Relaxed structures from a DFT study of SiH3Br adsorbed on Si-terminated NbSi2(10-12)

They can include metastable forms and reference structures, such as a clean host or a free molecule. Learned potentials proposed many of the starting structures, and made any amorphous part.

A slab (BrH3Nb27Si61), relaxed in rev-vdW-DF2 with the first 45 atoms held:
92
Lattice="14.3393 0 0 -4.658 10.7008 0 0 0 25" pbc="T T F"
Si 10.837 1.617 6
Si 6.56 2.243 6.037
Si -0.275 5.184 6
Si 9.787 5.81 6.037
Si 2.952 8.751 6
Si -1.325 9.377 6.037
Si 13.782 0.504 6.487
Si 2.67 4.071 6.487
Si 5.897 7.638 6.487
Nb 8.364 0.541 6.881
Si 4.105 1.081 6.863
Nb 11.592 4.108 6.881
Si 7.332 4.648 6.863
Nb 0.479 7.674 6.881
Si 10.559 8.215 6.863
Nb 0.284 2.986 7.313
Nb 3.511 6.553 7.313
Nb 6.738 10.12 7.313
Nb 1.702 0.082 7.744
Nb 4.929 3.648 7.744
Nb 8.156 7.215 7.744
Si 9.119 3.031 7.763
Si -1.993 6.598 7.763
Si 1.234 10.165 7.763
Si 12.238 1.901 8.138
Si 1.126 5.468 8.138
Si 4.353 9.035 8.138
Si 6.803 2.023 8.588
Si 2.526 2.649 8.626
Si 10.03 5.59 8.588
Si 5.753 6.216 8.626
Si -1.082 9.157 8.588
Si 8.981 9.783 8.626
Si 9.748 0.911 9.076
Si -1.364 4.478 9.076
Si 1.863 8.045 9.076
Nb 4.331 0.947 9.47
Si 0.071 1.487 9.451
Nb 7.558 4.514 9.47
Si 3.298 5.054 9.451
Nb 10.785 8.081 9.47
Si 6.525 8.621 9.451
Nb 10.589 3.393 9.901
Nb -0.523 6.96 9.901
Nb 2.704 10.526 9.901
Nb 12.005 0.498 10.304
Si 5.084 3.428 10.326
Nb 0.897 4.067 10.316
Si 8.304 6.987 10.32
Nb 4.119 7.624 10.31
Si -2.783 10.567 10.348
Si 8.219 2.309 10.7
Si 11.445 5.871 10.71
Si 0.332 9.439 10.754
Si 2.707 2.401 11.245
Si 12.832 3.07 11.183
Si 1.723 6.638 11.174
Si 9.166 9.553 11.2
Si 4.957 10.201 11.171
Si 5.954 5.996 11.259
Si 5.718 1.327 11.69
Si 8.929 4.895 11.713
Si -2.181 8.46 11.691
Nb 0.29 1.385 12.038
Nb 3.527 4.95 12.041
Nb 6.76 8.513 12.036
Si 10.473 1.896 12.21
Si -0.636 5.445 12.211
Si 2.605 9.009 12.201
Nb 6.588 3.77 12.417
Nb 9.803 7.345 12.405
Nb 3.367 0.182 12.543
Nb 7.992 0.899 12.847
Si 12.27 0.214 12.94
Nb 11.187 4.439 12.862
Si 4.395 7.373 12.949
Si 1.14 3.766 12.966
Nb 0.066 8.04 12.968
Si 4.206 2.682 13.16
Si 7.423 6.204 13.219
Si -3.793 9.784 13.18
Si -2.237 6.798 13.527
Si 12.772 2.573 13.582
Si 8.925 3.296 13.6
Si 1.683 6.12 13.559
Si 4.953 9.759 13.574
Si 1.176 10.463 13.586
H 3.026 0.437 14.393
H -0.057 8.274 14.869
Si -1.061 9.604 14.875
H -2.228 9.11 15.667
Br 0.208 10.582 16.545

A slab (BrH3Nb27Si61), relaxed in rev-vdW-DF2 with the first 45 atoms held:
92
Lattice="14.3393 0 0 -4.658 10.7008 0 0 0 25" pbc="T T F"
Si 10.837 1.617 6
Si 6.56 2.243 6.037
Si -0.275 5.184 6
Si 9.787 5.81 6.037
Si 2.952 8.751 6
Si -1.325 9.377 6.037
Si 13.782 0.504 6.487
Si 2.67 4.071 6.487
Si 5.897 7.638 6.487
Nb 8.364 0.541 6.881
Si 4.105 1.081 6.863
Nb 11.592 4.108 6.881
Si 7.332 4.648 6.863
Nb 0.479 7.674 6.881
Si 10.559 8.215 6.863
Nb 0.284 2.986 7.313
Nb 3.511 6.553 7.313
Nb 6.738 10.12 7.313
Nb 1.702 0.082 7.744
Nb 4.929 3.648 7.744
Nb 8.156 7.215 7.744
Si 9.119 3.031 7.763
Si -1.993 6.598 7.763
Si 1.234 10.165 7.763
Si 12.238 1.901 8.138
Si 1.126 5.468 8.138
Si 4.353 9.035 8.138
Si 6.803 2.023 8.588
Si 2.526 2.649 8.626
Si 10.03 5.59 8.588
Si 5.753 6.216 8.626
Si -1.082 9.157 8.588
Si 8.981 9.783 8.626
Si 9.748 0.911 9.076
Si -1.364 4.478 9.076
Si 1.863 8.045 9.076
Nb 4.331 0.947 9.47
Si 0.071 1.487 9.451
Nb 7.558 4.514 9.47
Si 3.298 5.054 9.451
Nb 10.785 8.081 9.47
Si 6.525 8.621 9.451
Nb 10.589 3.393 9.901
Nb -0.523 6.96 9.901
Nb 2.704 10.526 9.901
Nb 12.004 0.49 10.306
Si 5.082 3.433 10.342
Nb 0.887 4.061 10.305
Si 8.321 6.988 10.325
Nb 4.118 7.629 10.304
Si -2.81 10.554 10.317
Si 8.233 2.29 10.726
Si 11.447 5.871 10.71
Si 0.337 9.431 10.715
Si 2.721 2.428 11.197
Si 12.838 3.062 11.171
Si 5.923 5.989 11.231
Si 1.718 6.628 11.185
Si 4.945 10.194 11.158
Si 9.182 9.565 11.255
Si 5.729 1.35 11.688
Si 8.95 4.841 11.7
Si -2.176 8.46 11.707
Nb 0.308 1.375 12.034
Nb 3.521 4.943 12.031
Nb 6.758 8.522 12.031
Si 10.461 1.879 12.193
Si -0.651 5.444 12.207
Si 2.601 9.013 12.226
Nb 3.333 0.225 12.407
Nb 9.833 7.333 12.403
Nb 6.533 3.798 12.533
Si 12.277 0.233 12.938
Nb 7.985 0.874 12.896
Si 1.177 3.755 12.948
Nb 11.186 4.438 12.861
Nb 0.069 7.967 12.852
Si 4.352 7.347 12.954
Si 7.527 6.29 13.079
Si 4.095 2.629 13.216
Si -3.676 9.767 13.21
Si 5.006 9.762 13.54
Si 0.951 10.312 13.479
Si 12.815 2.604 13.57
Si 8.958 3.274 13.624
Si 1.651 6.104 13.582
Si -2.184 6.846 13.601
H 6.064 4.768 14.148
Si 6.166 3.316 15.027
Br 6.756 0.657 15.441
H 4.909 3.36 15.853
H 7.268 3.576 16.018
